Relaxed surfaces of Te4In2AgAl (P3m1)

Miller indices refer to the conventional cell with roughly a = 4.4 Å, c = 15.4 Å. A slab's termination, or an adsorbate's site, needn't be the most stable one. Unless it was free, the lattice is the bulk crystal's, which may come from another functional.

A (0001) slab (1 Ag, 1 Al, 2 In and 4 Te atoms), relaxed in r2SCAN with the first 3 atoms held:
8
Lattice="4.361 0 0 -2.1805 3.7768 0 0 0 27.2778" pbc="T T F"
In 0 2.518 11.362
Te 0 0 12.718
Te 0 2.518 16.15
Te 0 0 7.209
In 0 2.518 8.568
Ag 2.181 1.259 17.214
Al 0 2.518 18.752
Te 2.181 1.259 20.074

A (0001) slab (1 Ag, 1 Al, 2 In and 4 Te atoms), relaxed in r2SCAN with the first 3 atoms held:
8
Lattice="4.361 0 0 -2.1805 3.7768 0 0 0 27.4458" pbc="T T F"
Te 2.181 1.259 11.128
Te 0 0 14.727
In 0 2.518 16.094
Te 0 2.518 7.202
Ag 2.181 1.259 8.277
Al 0 2.518 9.802
In 0 2.518 18.889
Te 0 0 20.246
